Relaxed structures from a DFT study of an N vacancy near the interface of Si3N4 on the polar faces of GaN

They can include metastable forms and reference structures, such as a clean host or a free molecule. Learned potentials proposed many of the starting structures, and made any amorphous part.

A periodic cell (Ga75H21N145Si50, charge +2, net moment 1 μB), relaxed in r2SCAN:
291
Lattice="11.4786 0 0 -0.4415 11.4701 0 -0.2932 -0.2245 23.9293" pbc="T T T"
H 7.379 10.389 0.057
N 10.174 1.189 0.487
N -0.003 6.56 0.603
N 9.162 4.362 0.702
N 6.103 4.944 0.743
N 7 1.917 0.778
N 3.864 2.683 0.819
N 3.053 5.761 0.84
N 2.194 8.853 0.827
N 10.562 9.602 0.806
N 1.716 0.414 0.878
N 0.753 3.54 0.859
N 8.304 7.33 0.929
N 5.274 8.07 0.906
N 4.393 11.162 0.92
N 7.461 10.395 1.06
Ga 8.751 2.474 1.267
Ga 0.421 1.657 1.387
Ga 5.704 3.142 1.418
Ga 7.829 5.54 1.449
Ga 4.74 6.251 1.412
Ga 1.78 7.02 1.35
Ga 10.13 7.81 1.375
Ga 0.866 10.158 1.401
Ga 9.283 10.942 1.377
Ga 3.369 0.919 1.53
Ga 2.581 4.074 1.454
Ga 10.934 4.836 1.455
Ga 3.931 9.329 1.499
Ga 6.639 0.278 1.61
Ga 7.013 8.596 1.563
N 8.792 2.495 3.277
N 1.695 7.086 3.344
N 10.106 7.841 3.33
N 9.239 10.929 3.339
N 0.36 1.734 3.356
N 5.664 3.249 3.368
N 2.576 3.997 3.398
N 10.964 4.819 3.365
N 7.869 5.542 3.373
N 4.812 6.314 3.379
N 3.918 9.371 3.416
N 0.824 10.117 3.376
N 6.564 0.199 3.499
N 3.48 0.953 3.451
N 7.008 8.612 3.469
Ga 1.679 0.443 4.009
Ga 10.096 1.238 4.01
Ga 7.025 2.015 4.014
Ga 3.907 2.745 4.045
Ga 0.808 3.505 4.006
Ga 9.205 4.264 3.99
Ga 6.099 5.03 4.016
Ga 3.022 5.806 3.979
Ga -0.048 6.596 4.018
Ga 8.351 7.326 4.019
Ga 2.129 8.855 4.022
Ga 10.547 9.634 3.999
Ga 5.233 8.082 4.056
Ga 7.485 10.406 4.051
Ga 4.348 11.153 4.083
N 9.211 4.284 5.939
N 3.018 5.815 5.946
N 1.683 0.468 5.974
N 10.089 1.24 5.968
N 7.008 2.007 5.963
N 3.904 2.76 5.987
N 0.808 3.521 5.96
N 6.11 5.042 5.956
N -0.067 6.593 5.968
N 8.34 7.351 5.96
N 5.223 8.106 5.991
N 2.132 8.883 5.973
N 10.531 9.655 5.955
N 7.459 10.42 5.985
N 4.343 11.169 6.018
Ga 6.562 0.221 6.604
Ga 3.443 0.981 6.616
Ga 0.375 1.746 6.627
Ga 8.766 2.51 6.604
Ga 5.671 3.263 6.605
Ga 2.572 4.036 6.597
Ga 10.977 4.801 6.588
Ga 7.878 5.561 6.557
Ga 4.782 6.31 6.588
Ga 1.709 7.096 6.588
Ga 10.099 7.884 6.601
Ga 7.001 8.631 6.574
Ga 3.892 9.379 6.613
Ga 0.813 10.161 6.619
Ga 9.219 10.928 6.616
N 10.985 4.82 8.548
N 7.869 5.585 8.492
N 4.785 6.31 8.54
N 1.71 7.112 8.541
N 6.985 8.653 8.513
N 6.543 0.222 8.562
N 3.44 0.994 8.568
N 0.377 1.755 8.6
N 8.754 2.527 8.552
N 5.664 3.262 8.553
N 2.568 4.039 8.556
N 10.097 7.926 8.559
N 3.882 9.382 8.56
N 0.816 10.176 8.595
N 9.203 10.946 8.57
Ga 9.196 4.333 9.125
Ga -0.063 6.626 9.129
Ga 8.31 7.372 9.097
Ga 5.23 8.105 9.119
Ga 10.075 1.26 9.205
Ga 6.99 2.002 9.191
Ga 3.894 2.774 9.197
Ga 0.821 3.54 9.233
Ga 6.127 5.042 9.153
Ga 3.013 5.817 9.165
Ga 2.124 8.884 9.203
Ga 10.533 9.72 9.247
Ga 7.435 10.423 9.175
Ga 4.316 11.177 9.152
Ga 1.702 0.482 9.262
N 9.188 4.396 11.049
N 8.3 7.406 11.011
N 10.042 1.293 11.146
N 6.135 5.022 11.109
N 3.006 5.82 11.122
N -0.066 6.688 11.081
N 5.23 8.086 11.062
N 7.413 10.426 11.141
N 4.268 11.143 11.094
N 1.715 0.486 11.25
N 6.985 1.988 11.163
N 3.892 2.784 11.151
N 0.81 3.567 11.235
N 2.125 8.863 11.205
N 10.531 9.805 11.27
Ga 10.031 7.971 11.625
Ga 6.471 0.183 11.716
Ga 8.756 2.627 11.701
Ga 10.944 4.899 11.651
Ga 7.86 5.659 11.73
Ga 4.795 6.293 11.674
Ga 1.697 7.058 11.724
Ga 6.979 8.633 11.689
Ga 3.933 9.342 11.675
Ga 3.49 1.008 11.832
Ga 5.663 3.251 11.756
Ga 0.33 1.753 11.853
Ga 2.595 4.061 11.881
Ga 0.879 10.181 11.93
Ga 9.095 11.048 11.863
H 3.862 1.182 13.445
H 0.211 1.527 13.384
N 6.052 -0.057 13.547
N 9.887 7.983 13.522
N 8.882 3.055 13.552
N 10.77 5.325 13.568
N 4.952 6.185 13.573
N 6.94 8.364 13.596
N 2.959 4.289 13.738
N 8.06 5.851 13.656
N 4.069 8.812 13.727
N 5.571 3.177 13.819
N 8.974 0.009 13.891
N 1.425 7.171 13.903
N 1.49 9.945 13.906
H 6.548 3.395 14.05
H 4.369 9.774 13.997
H -0.038 4.684 14.065
Si 9.14 4.656 14.13
Si -0.376 7.002 14.103
Si 8.342 7.499 14.147
Si 5.47 7.669 14.182
Si 4.56 4.691 14.288
Si 2.419 8.593 14.337
H 0.384 2.741 14.382
Si 5.519 1.321 14.51
H 9.287 11.021 14.454
Si 8.796 1.75 14.641
Si 6.923 11.187 14.626
N 0.531 3.484 15.07
N 7.204 1.4 15.209
Si 2.174 3.861 15.18
Si 0.808 10.679 15.25
N 1.453 0.872 15.524
Si 1.438 6.731 15.746
N 10.609 10.694 15.704
N 10.056 1.863 15.766
N 3.375 2.73 15.797
N 9.352 4.469 15.783
N -0.228 7.14 15.834
N 4.617 0.482 15.913
N 5.661 7.687 15.89
N 8.486 7.894 15.869
N 4.746 4.861 16.006
N 6.568 10.232 15.994
N 2.659 7.957 16.091
Si 10.65 3.449 16.23
Si -0.197 0.879 16.319
Si 2.977 1.181 16.266
N 2.063 5.285 16.255
H 9.187 5.209 16.451
Si 7.029 8.62 16.465
H 6.65 2.248 16.77
Si 4.62 3.364 16.82
Si 9.902 7.621 16.867
Si 4.356 7.89 16.917
N 1.262 10.047 16.855
Si 5.176 10.87 16.937
Si 3.501 5.326 17.167
Si -0.389 10.245 17.313
N 4.12 9.53 17.388
N 5.966 2.607 17.46
Si 2.413 9.151 17.644
H 7.04 6.029 17.726
N 11.109 3.492 17.769
N 2.573 1.279 17.92
N 10.354 8.904 17.934
N -0.194 0.356 18.029
N 9.616 6.4 18.005
N 3.585 3.926 18.137
N 4.059 6.639 18.068
H 1.776 0.715 18.197
N 6.976 8.802 18.17
N 6.555 0.13 18.35
Si 8.127 6.006 18.728
Si 6.058 1.708 18.905
Si 2.809 2.629 18.907
Si 7.262 10.38 18.98
Si 10.104 3.709 19.063
N 1.948 8.601 19.179
Si 10.791 6.538 19.331
N 9.498 2.109 19.419
N 8.494 4.489 19.4
Si 10.327 0.63 19.491
N 8.939 10.626 19.506
Si 10.13 9.252 19.632
Si 6.495 8.1 19.739
N 4.296 1.968 19.773
Si 4.263 6.174 19.804
N -0.32 4.972 19.901
H 8.725 2.108 20.08
N 1.663 3.006 20.131
N 5.417 4.826 20.13
N 3.805 10.52 20.077
N 7.527 6.808 20.171
N 6.622 2.563 20.294
N 4.916 7.722 20.324
N 9.918 7.72 20.307
Si 7.169 4.224 20.427
N 2.578 5.936 20.401
N 6.628 9.684 20.379
N 0.053 9.885 20.414
Si 1.864 10.01 20.355
N 2.175 0.306 20.589
Si 1.234 4.668 20.623
Si 3.848 0.523 20.683
Si 5.035 3.239 20.715
Si 1.949 7.545 20.739
Si 4.363 9.236 21.049
H -0.266 10.621 21.049
Si 1.168 1.541 21.131
N 11.028 0.852 21.225
Si 8.717 7.279 21.442
N 2.706 8.87 21.588
N 0.586 7.341 21.833
H 0.098 8.234 21.784
Si 7.242 9.942 21.93
N 8.351 0.146 22.229
N 7.325 4.336 22.188
N 4.525 3.48 22.33
N 0.756 4.767 22.326
N 4.149 0.84 22.385
N 9.533 5.925 22.353
N 8.165 8.598 22.355
N 10.094 2.964 22.546
H 5.32 6.028 22.529
N 5.369 9.903 22.462
H 7.59 0.702 22.639
Si 9.824 1.165 22.559
N 1.678 2.22 22.629
Si -0.224 6.138 22.733
Si 8.943 4.332 22.858
Si 5.736 4.671 22.929
Si 3.407 2.325 23.042
Si 0.37 3.302 23.067
Si 4.423 11.054 23.21
H 1.969 8.646 23.728
H 10.199 9.373 23.715
H 7.968 7.29 23.847
H 5.019 7.916 23.818

A periodic cell (Ga75H21N145Si50, net moment 1 μB), relaxed in r2SCAN:
291
Lattice="11.4786 0 0 -0.4415 11.4701 0 -0.2932 -0.2245 23.9293" pbc="T T T"
H 7.364 10.464 0.076
N 10.173 1.176 0.46
N 0.004 6.555 0.611
N 9.165 4.36 0.716
N 6.099 4.95 0.749
N 6.982 1.937 0.812
N 3.86 2.686 0.823
N 3.055 5.762 0.846
N 2.194 8.854 0.824
N 10.563 9.597 0.807
N 1.715 0.409 0.884
N 0.742 3.523 0.869
N 5.278 8.077 0.903
N 4.394 11.168 0.93
N 8.308 7.32 0.975
N 7.454 10.42 1.077
Ga 8.742 2.471 1.253
Ga 1.773 7.022 1.342
Ga 0.413 1.645 1.385
Ga 5.693 3.158 1.435
Ga 4.742 6.259 1.412
Ga 10.139 7.799 1.375
Ga 0.867 10.151 1.403
Ga 9.285 10.938 1.373
Ga 3.366 0.922 1.532
Ga 2.573 4.075 1.451
Ga 10.938 4.845 1.454
Ga 7.828 5.537 1.463
Ga 3.929 9.332 1.491
Ga 6.633 0.298 1.627
Ga 7.019 8.608 1.556
N 8.792 2.496 3.275
N 1.694 7.093 3.341
N 10.108 7.847 3.335
N 9.239 10.934 3.335
N 0.354 1.734 3.354
N 5.655 3.262 3.382
N 2.571 4.002 3.395
N 10.962 4.823 3.367
N 7.864 5.542 3.385
N 4.811 6.326 3.378
N 3.915 9.38 3.409
N 0.822 10.122 3.377
N 6.559 0.209 3.513
N 3.475 0.961 3.452
N 7.005 8.626 3.466
Ga 1.675 0.448 4.012
Ga 10.091 1.242 4.015
Ga 7.022 2.026 4.019
Ga 0.803 3.508 4.004
Ga 9.204 4.266 3.991
Ga 6.094 5.042 4.027
Ga 3.018 5.813 3.974
Ga -0.049 6.601 4.019
Ga 8.347 7.336 4.014
Ga 2.129 8.86 4.021
Ga 10.544 9.639 4
Ga 3.9 2.752 4.052
Ga 5.232 8.096 4.053
Ga 7.482 10.415 4.057
Ga 4.343 11.161 4.088
N 9.206 4.29 5.936
N 3.013 5.825 5.935
N 1.679 0.477 5.972
N 10.083 1.246 5.97
N 7.004 2.018 5.965
N 3.899 2.767 5.988
N 0.804 3.527 5.952
N 6.104 5.057 5.961
N -0.072 6.601 5.964
N 8.333 7.365 5.953
N 5.22 8.124 5.982
N 2.129 8.895 5.966
N 10.525 9.667 5.951
N 7.455 10.432 5.989
N 4.338 11.182 6.016
Ga 6.556 0.233 6.616
Ga 3.438 0.989 6.629
Ga 0.371 1.754 6.632
Ga 8.76 2.518 6.613
Ga 5.666 3.274 6.611
Ga 2.567 4.047 6.596
Ga 10.972 4.807 6.587
Ga 7.878 5.575 6.556
Ga 4.773 6.332 6.587
Ga 1.705 7.108 6.587
Ga 10.091 7.896 6.599
Ga 6.995 8.643 6.584
Ga 3.889 9.394 6.618
Ga 0.806 10.169 6.622
Ga 9.215 10.935 6.63
N 5.66 3.28 8.548
N 2.563 4.053 8.542
N 10.977 4.824 8.536
N 7.874 5.604 8.483
N 4.772 6.346 8.523
N 1.702 7.13 8.525
N 10.086 7.942 8.545
N 6.976 8.671 8.52
N 6.536 0.236 8.566
N 3.432 1.003 8.57
N 0.371 1.765 8.594
N 8.746 2.534 8.555
N 3.878 9.405 8.55
N 0.804 10.185 8.583
N 9.198 10.953 8.579
Ga 9.188 4.341 9.131
Ga 6.115 5.077 9.131
Ga -0.073 6.637 9.116
Ga 8.306 7.393 9.109
Ga 5.216 8.135 9.141
Ga 10.072 1.269 9.214
Ga 6.978 2.016 9.211
Ga 3.887 2.787 9.208
Ga 0.821 3.551 9.233
Ga 3.005 5.834 9.166
Ga 2.123 8.904 9.207
Ga 7.426 10.44 9.2
Ga 4.309 11.191 9.183
Ga 1.691 0.483 9.273
Ga 10.53 9.723 9.267
N 6.121 5.09 11.049
N -0.086 6.688 11.034
N 8.295 7.433 11.019
N 10.042 1.296 11.15
N 3.887 2.799 11.137
N 9.175 4.395 11.054
N 2.996 5.843 11.096
N 5.216 8.138 11.08
N 4.265 11.165 11.114
N 1.685 0.478 11.238
N 6.973 2.006 11.17
N 0.812 3.576 11.221
N 2.13 8.896 11.167
N 7.408 10.451 11.16
N 10.529 9.796 11.285
Ga 10.947 4.912 11.631
Ga 8.745 2.619 11.71
Ga 7.836 5.678 11.705
Ga 4.776 6.336 11.67
Ga 1.677 7.09 11.729
Ga 10.039 7.958 11.66
Ga 6.971 8.656 11.716
Ga 3.908 9.373 11.74
Ga 6.454 0.206 11.77
Ga 0.334 1.764 11.848
Ga 5.657 3.316 11.751
Ga 3.457 1.026 11.865
Ga 2.606 4.086 11.882
Ga 9.104 11.048 11.874
Ga 0.888 10.165 11.965
H 3.681 1.094 13.437
H 0.218 1.582 13.389
N 8.941 3.007 13.565
N 5.667 3.522 13.644
N 10.785 5.286 13.558
N 8.057 5.834 13.625
N 4.881 6.296 13.563
N 1.398 7.172 13.643
N 9.922 7.912 13.552
N 6.951 8.372 13.624
N 5.651 11.315 13.595
N 2.973 4.298 13.734
N 3.994 8.809 13.82
N 9.024 -0.006 13.924
H 6.625 3.707 13.93
H -0.013 4.652 14.013
N 1.481 9.858 13.956
Si 9.147 4.642 14.073
Si -0.255 6.965 14.101
Si 8.358 7.475 14.147
H 4.187 9.772 14.141
Si 4.598 4.761 14.23
Si 5.44 7.731 14.205
Si 2.316 8.405 14.386
H 0.408 2.724 14.458
H 9.339 10.988 14.466
Si 5.513 1.191 14.617
Si 8.812 1.725 14.682
Si 6.965 11.125 14.663
N 0.561 3.458 15.158
Si 2.225 3.87 15.186
N 7.255 1.328 15.265
Si 0.843 10.627 15.275
N 1.478 0.831 15.519
N 9.297 4.466 15.736
N 10.631 10.671 15.714
N 3.387 2.684 15.789
N -0.223 7.133 15.828
N 10.065 1.885 15.885
N 5.637 7.66 15.917
N 8.465 7.864 15.88
N 4.595 0.351 16.026
N 4.802 4.822 15.972
N 6.574 10.191 16.045
Si 10.616 3.498 16.185
Si -0.152 0.842 16.281
Si 2.996 1.142 16.287
N 2.14 5.222 16.293
N 2.552 7.845 16.258
H 9.058 5.202 16.384
Si 7.011 8.578 16.497
Si 1.22 6.596 16.634
Si 4.694 3.294 16.736
H 6.686 2.128 16.756
Si 9.894 7.651 16.846
N 1.281 10.043 16.905
Si 4.324 7.821 16.953
Si 5.165 10.786 17.005
Si 3.607 5.253 17.166
Si -0.366 10.25 17.342
N 6.03 2.554 17.443
N 4.126 9.444 17.455
Si 2.411 9.1 17.681
N 10.953 3.959 17.754
H 7.213 6.047 17.83
N 2.559 1.288 17.933
N 10.323 8.918 17.926
N -0.14 0.39 18
N 9.736 6.402 17.99
N 3.711 3.856 18.127
N 4.12 6.561 18.107
H 1.777 0.717 18.231
N 7.002 8.784 18.202
Si -0.193 5.624 18.282
N 6.564 0.1 18.387
H 8.928 2.11 18.535
Si 8.302 6.062 18.836
Si 6.064 1.684 18.91
Si 2.889 2.614 18.909
Si 7.293 10.378 18.991
N 1.952 8.541 19.217
N 9.575 2.109 19.327
Si 10.122 3.744 19.273
N 8.953 10.687 19.423
Si 10.392 0.627 19.471
N 8.567 4.509 19.503
Si 10.11 9.293 19.608
N 4.348 1.928 19.781
Si 4.3 6.173 19.839
Si 6.532 8.105 19.77
N -0.164 4.98 19.891
N 1.761 3.02 20.149
N 3.827 10.502 20.071
N 5.466 4.822 20.167
N 7.602 6.85 20.214
N 0.077 9.989 20.23
N 6.652 2.549 20.295
Si 1.861 9.993 20.333
N 4.954 7.721 20.358
N 6.715 9.679 20.409
Si 7.198 4.201 20.461
N 2.636 5.94 20.458
N 2.206 0.302 20.617
N 9.864 8.015 20.609
Si 3.871 0.498 20.696
Si 5.063 3.226 20.717
Si 1.335 4.696 20.706
Si 1.911 7.54 20.854
H -0.237 10.625 20.962
Si 1.212 1.558 21.118
H 10.82 7.871 21.066
Si 4.34 9.218 21.066
N 11.04 0.938 21.168
Si 8.67 7.328 21.56
N 2.707 8.892 21.621
H 7.703 0.728 21.667
N 0.572 7.332 21.816
Si 7.185 9.901 22.004
N 8.365 0.126 22.172
N 7.33 4.333 22.215
N 4.531 3.473 22.328
N 4.164 0.845 22.394
N 0.755 4.736 22.359
N 9.539 5.941 22.38
Si 9.795 1.18 22.533
N 10.076 2.975 22.535
H 5.312 6.027 22.541
N 5.344 9.909 22.457
N 1.681 2.207 22.642
N 7.927 8.502 22.551
Si -0.191 6.173 22.702
Si 8.948 4.359 22.877
Si 5.736 4.672 22.932
Si 3.411 2.323 23.045
Si 0.364 3.281 23.078
Si 4.426 11.063 23.221
H 1.943 8.647 23.722
H 10.254 9.357 23.714
H 5.034 7.92 23.815
H 7.936 7.335 23.896

A periodic cell (Ga75H21N145Si50, charge +1), relaxed in r2SCAN:
291
Lattice="11.4786 0 0 -0.4415 11.4701 0 -0.2932 -0.2245 23.9293" pbc="T T T"
H 7.378 10.365 0.067
N 10.162 1.161 0.494
N 9.141 4.331 0.712
N 6.087 4.927 0.748
N -0.037 6.51 0.665
N 6.987 1.902 0.79
N 3.85 2.663 0.82
N 2.178 8.823 0.826
N 10.544 9.569 0.819
N 1.702 0.386 0.889
N 0.735 3.505 0.866
N 3.038 5.736 0.865
N 5.261 8.048 0.911
N 4.376 11.139 0.911
N 8.287 7.305 0.953
N 7.443 10.376 1.072
Ga 8.74 2.449 1.265
Ga 1.756 6.992 1.35
Ga 0.406 1.63 1.386
Ga 5.689 3.127 1.414
Ga 4.728 6.231 1.412
Ga 10.111 7.777 1.395
Ga 0.852 10.128 1.397
Ga 9.269 10.919 1.379
Ga 3.36 0.897 1.521
Ga 2.561 4.046 1.452
Ga 10.912 4.793 1.472
Ga 7.814 5.515 1.453
Ga 3.915 9.307 1.49
Ga 6.616 0.259 1.599
Ga 6.998 8.575 1.567
N 8.782 2.475 3.284
N 10.093 7.823 3.35
N 9.229 10.911 3.344
N 3.471 0.936 3.448
N 0.35 1.714 3.361
N 5.652 3.234 3.37
N 2.564 3.976 3.403
N 10.951 4.792 3.384
N 7.858 5.523 3.382
N 4.803 6.299 3.384
N 1.684 7.067 3.353
N 3.906 9.354 3.412
N 0.812 10.096 3.378
N 6.552 0.183 3.495
N 6.995 8.596 3.476
Ga 1.67 0.424 4.002
Ga 10.086 1.22 4.011
Ga 7.013 1.998 4.008
Ga 3.897 2.728 4.042
Ga 0.798 3.483 4.01
Ga 9.192 4.244 3.997
Ga 6.089 5.014 4.018
Ga 3.012 5.787 3.973
Ga -0.058 6.574 4.021
Ga 8.337 7.308 4.023
Ga 2.119 8.836 4.021
Ga 10.536 9.617 4.002
Ga 7.473 10.392 4.048
Ga 5.221 8.067 4.055
Ga 4.338 11.136 4.078
N 9.204 4.274 5.947
N 3.013 5.803 5.946
N 1.678 0.457 5.972
N 10.082 1.229 5.97
N 7.002 1.996 5.961
N 3.899 2.749 5.987
N 0.803 3.51 5.965
N 6.104 5.031 5.96
N -0.073 6.581 5.972
N 8.333 7.34 5.965
N 5.217 8.096 5.992
N 2.127 8.872 5.974
N 10.524 9.646 5.959
N 7.452 10.411 5.985
N 4.338 11.158 6.015
Ga 6.556 0.212 6.602
Ga 3.439 0.97 6.612
Ga 0.37 1.735 6.624
Ga 8.759 2.499 6.604
Ga 5.666 3.252 6.604
Ga 2.568 4.026 6.596
Ga 10.971 4.79 6.59
Ga 7.871 5.551 6.56
Ga 4.776 6.3 6.588
Ga 1.704 7.084 6.584
Ga 10.093 7.874 6.6
Ga 6.995 8.623 6.573
Ga 3.888 9.37 6.611
Ga 0.808 10.15 6.616
Ga 9.212 10.919 6.615
N 10.984 4.817 8.549
N 7.867 5.583 8.495
N 4.785 6.307 8.541
N 1.71 7.106 8.536
N 6.986 8.652 8.513
N 6.543 0.22 8.56
N 3.439 0.99 8.562
N 0.374 1.754 8.595
N 8.752 2.526 8.552
N 5.663 3.259 8.552
N 2.568 4.036 8.555
N 10.096 7.922 8.558
N 3.884 9.379 8.557
N 0.815 10.171 8.59
N 9.201 10.944 8.569
Ga 9.195 4.331 9.126
Ga -0.062 6.624 9.128
Ga 8.309 7.37 9.098
Ga 5.232 8.103 9.12
Ga 10.075 1.259 9.203
Ga 6.989 2.001 9.191
Ga 3.892 2.769 9.197
Ga 0.821 3.538 9.233
Ga 6.125 5.038 9.157
Ga 3.013 5.815 9.166
Ga 2.125 8.879 9.197
Ga 10.531 9.717 9.244
Ga 7.434 10.422 9.178
Ga 4.315 11.175 9.152
Ga 1.7 0.48 9.253
N 9.193 4.404 11.048
N 8.305 7.409 11.011
N 10.043 1.301 11.142
N 3.894 2.785 11.146
N 6.137 5.024 11.113
N 3.011 5.826 11.121
N -0.061 6.694 11.077
N 5.24 8.09 11.06
N 7.417 10.433 11.144
N 4.274 11.148 11.091
N 1.71 0.491 11.226
N 6.99 1.995 11.161
N 0.816 3.574 11.232
N 2.134 8.864 11.189
N 10.531 9.808 11.261
Ga 10.035 7.975 11.627
Ga 6.474 0.192 11.717
Ga 8.76 2.636 11.702
Ga 10.951 4.907 11.652
Ga 7.864 5.665 11.734
Ga 4.799 6.3 11.678
Ga 1.702 7.064 11.729
Ga 6.989 8.637 11.694
Ga 3.94 9.347 11.667
Ga 3.48 1.007 11.841
Ga 0.335 1.759 11.845
Ga 5.661 3.25 11.755
Ga 2.604 4.066 11.882
Ga 0.885 10.186 11.908
Ga 9.102 11.056 11.865
H 3.773 1.155 13.423
H 0.215 1.547 13.377
N 9.898 7.997 13.524
N 6.08 -0.015 13.552
N 8.894 3.077 13.55
N 10.782 5.345 13.564
N 4.967 6.203 13.574
N 6.96 8.378 13.602
N 2.976 4.313 13.733
N 8.069 5.865 13.657
N 4.085 8.841 13.709
N 5.587 3.182 13.823
N 9.005 0.034 13.882
N 1.438 7.2 13.88
N 1.491 9.977 13.852
H 6.567 3.412 14.033
H 4.387 9.8 13.986
H -0.026 4.704 14.069
Si 9.155 4.678 14.132
Si -0.36 7.022 14.105
Si 8.361 7.509 14.165
Si 5.486 7.689 14.187
Si 4.575 4.71 14.297
Si 2.427 8.63 14.313
H 0.396 2.78 14.396
Si 5.589 1.355 14.544
H 9.321 11.052 14.458
Si 8.831 1.775 14.642
Si 6.963 11.202 14.623
N 0.544 3.534 15.07
N 7.251 1.416 15.224
Si 2.192 3.892 15.18
Si 0.797 10.745 15.175
N 1.464 0.932 15.478
Si 1.471 6.765 15.735
N 10.607 10.751 15.668
N 10.081 1.912 15.767
N 3.393 2.758 15.786
N 9.372 4.51 15.785
N -0.194 7.161 15.828
N 4.657 0.528 15.902
N 5.683 7.701 15.889
N 8.52 7.878 15.893
N 4.77 4.878 16.011
N 6.622 10.245 15.988
N 2.686 8 16.051
Si 2.992 1.207 16.24
Si 10.673 3.497 16.249
N 2.096 5.321 16.244
Si -0.175 0.923 16.316
H 9.142 5.23 16.453
Si 7.058 8.621 16.477
N 1.277 10.11 16.729
H 6.683 2.292 16.793
Si 4.633 3.38 16.824
Si 9.955 7.617 16.902
Si 4.38 7.917 16.923
Si 5.229 10.904 16.924
Si 3.522 5.348 17.178
N 4.157 9.582 17.313
Si -0.36 10.271 17.271
N 5.979 2.628 17.468
Si 2.445 9.254 17.52
H 7.218 6.085 17.703
N -0.34 3.526 17.782
N 2.593 1.291 17.895
N 10.392 8.939 17.92
N -0.157 0.376 18.008
N 3.589 3.933 18.13
N 9.769 6.444 18.098
N 4.067 6.667 18.068
H 1.802 0.721 18.177
N 6.971 8.805 18.174
N 6.586 0.149 18.345
Si 8.252 6.049 18.764
Si 6.071 1.722 18.914
Si 2.823 2.629 18.908
N 1.958 8.742 19.005
Si 7.28 10.385 18.989
Si 10.137 3.746 19.09
N 9.537 2.128 19.41
N 8.519 4.504 19.414
Si 10.351 0.639 19.475
Si 10.969 6.625 19.502
N 8.954 10.652 19.469
Si 10.12 9.265 19.621
N 4.311 1.964 19.77
Si 4.209 6.194 19.832
Si 6.491 8.095 19.754
N -0.311 4.964 19.949
H 8.757 2.126 20.063
N 1.677 2.988 20.138
N 5.386 4.841 20.14
N 3.887 10.53 20.079
N 7.52 6.786 20.187
N 6.631 2.599 20.286
N 4.909 7.72 20.334
Si 1.846 10.002 20.259
Si 7.158 4.284 20.412
N 2.531 5.926 20.365
N 9.878 7.775 20.372
N 6.7 9.665 20.384
N 0.056 9.883 20.364
N 2.19 0.298 20.55
Si 1.614 7.495 20.501
Si 1.246 4.653 20.641
Si 3.864 0.504 20.673
Si 5.04 3.245 20.713
Si 4.228 9.174 21.033
Si 1.178 1.516 21.122
H -0.247 10.529 21.095
N 11.031 0.836 21.226
N 2.56 8.824 21.418
Si 8.694 7.28 21.48
N 0.581 7.359 22.041
Si 7.194 9.898 21.959
H 0.135 8.27 22.07
N 8.332 0.112 22.246
N 7.302 4.344 22.19
N 4.518 3.464 22.333
N 4.137 0.825 22.386
N 0.746 4.748 22.356
N 9.508 5.905 22.387
N 8.085 8.549 22.435
H 5.286 6.021 22.549
N 5.304 9.833 22.453
H 7.574 0.688 22.635
Si 9.811 1.14 22.55
N 1.668 2.192 22.633
N 10.069 2.937 22.557
Si -0.251 6.115 22.79
Si 8.918 4.314 22.862
Si 5.718 4.665 22.928
Si 3.398 2.307 23.037
Si 0.354 3.277 23.066
Si 4.382 11.009 23.187
H 1.924 8.585 23.724
H 10.174 9.33 23.728
H 5.014 7.902 23.823
H 7.952 7.288 23.87
